Relaxed structures: P4/nmm CuMnAs(001) on Pm-3m ZrRh3(100)

1 cell of CuMnAs(001) on 1 of ZrRh3(100), with [010] along [010]; the film is strained by +3.8% and +3.8% in the plane and −4.2% along its normal. The learned potential PET-MAD placed the film on the substrate, for up to three pairs of terminations. DFT then relaxed up to 6 Å on each side of the interface, with the rest of the substrate held and the rest of the film rigid, and the same atoms of each slab alone.

The interface (4 As, 4 Cu, 4 Mn, 9 Rh and 3 Zr atoms), relaxed in r2SCAN+rVV10:
24
Lattice="3.9219 0 0 0 3.9219 0 0 0 35.84" pbc="T T F"
Rh 1.961 1.96 6.988
Zr 0.001 3.921 7.062
Rh 3.921 1.96 8.905
Rh 1.96 3.922 8.905
Zr 3.92 0.001 10.89
Rh 1.961 1.961 10.871
Rh 1.961 0.001 12.835
Rh 0 1.962 12.835
Zr 0.001 0.002 14.748
Rh 1.962 1.963 14.823
Rh 1.962 0.002 16.735
Rh 0.002 1.963 16.712
Cu 1.963 1.964 18.444
Cu 0.002 0.003 18.458
As 1.964 0.003 19.952
Mn 0.003 1.964 20.338
Mn 1.966 0.005 22.445
As 0.005 1.966 22.828
Cu 0.005 0.005 24.407
Cu 1.966 1.966 24.407
As 1.966 0.005 25.992
Mn 0.005 1.966 26.447
Mn 1.966 0.005 28.372
As 0.005 1.966 28.826

The strained slab of P4/nmm CuMnAs(001) alone (4 As, 4 Cu and 4 Mn atoms), relaxed in r2SCAN+rVV10:
12
Lattice="3.9219 0 0 0 3.9219 0 0 0 24" pbc="T T F"
Cu 0.002 0.001 6.958
Cu 1.962 1.962 6.958
As 1.963 0.001 8.287
Mn 0.001 1.962 8.739
Mn 1.962 0.002 10.776
As 0.001 1.963 11.226
Cu 0.001 0.002 12.793
Cu 1.962 1.963 12.793
As 1.962 0.002 14.378
Mn 0.001 1.963 14.832
Mn 1.962 0.002 16.757
As 0.001 1.963 17.211

The interface (4 As, 4 Cu, 4 Mn, 9 Rh and 3 Zr atoms), relaxed in r2SCAN+rVV10:
24
Lattice="3.9219 0 0 0 3.9219 0 0 0 35.84" pbc="T T F"
Rh 1.961 1.96 7.06
Zr 0.001 3.921 7.133
Rh 3.921 1.96 8.976
Rh 1.96 3.922 8.977
Rh 1.961 1.961 10.943
Zr 3.92 0.001 10.962
Rh 1.96 0.001 12.891
Rh 3.922 1.962 12.891
Zr 0 0.001 14.812
Rh 1.961 1.962 14.832
Rh 1.961 0.001 16.821
Rh 0 1.962 16.821
As 1.961 1.962 18.291
Mn 0 0.001 18.707
Mn 1.961 1.962 20.8
As 0 0.001 21.216
Cu 1.961 0.001 22.789
Cu 0 1.962 22.789
As 1.961 1.962 24.354
Mn 0 0.001 24.808
Mn 1.961 1.962 26.733
As 0 0.001 27.187
Cu 1.961 0.001 28.772
Cu 0 1.962 28.772

The strained slab of P4/nmm CuMnAs(001) alone (4 As, 4 Cu and 4 Mn atoms), relaxed in r2SCAN+rVV10:
12
Lattice="3.9219 0 0 0 3.9219 0 0 0 24" pbc="T T F"
As 1.962 1.956 6.715
Mn 0.001 3.917 7.08
Mn 1.962 1.961 9.198
As 0.001 0.001 9.681
Cu 1.962 0.001 11.227
Cu 0.001 1.962 11.227
As 1.962 1.963 12.793
Mn 0.001 0.002 13.247
Mn 1.962 1.963 15.172
As 0.001 0.002 15.626
Cu 1.962 0.002 17.211
Cu 0.001 1.963 17.211

The interface (4 As, 4 Cu, 4 Mn, 9 Rh and 3 Zr atoms), relaxed in r2SCAN+rVV10:
24
Lattice="3.9219 0 0 0 3.9219 0 0 0 35.84" pbc="T T F"
Rh 0.002 1.96 6.928
Rh 1.963 3.916 6.928
Rh 1.961 1.96 8.749
Zr 0.001 0.001 8.775
Rh 0.001 1.96 10.719
Rh 1.961 3.919 10.72
Rh 1.962 1.96 12.635
Zr 0.001 3.921 12.708
Rh 0.001 1.96 14.635
Rh 1.962 3.921 14.635
Zr 0.001 0 16.473
Rh 1.962 1.961 16.635
Cu 1.963 0.001 18.506
Cu 0.002 1.962 18.506
As 0.002 0.001 20.052
Mn 1.963 1.962 20.402
Mn 0.003 0.003 22.515
As 1.964 1.964 22.911
Cu 1.964 0.003 24.483
Cu 0.003 1.964 24.483
As 0.003 0.003 26.068
Mn 1.964 1.964 26.523
Mn 0.003 0.003 28.447
As 1.964 1.964 28.902
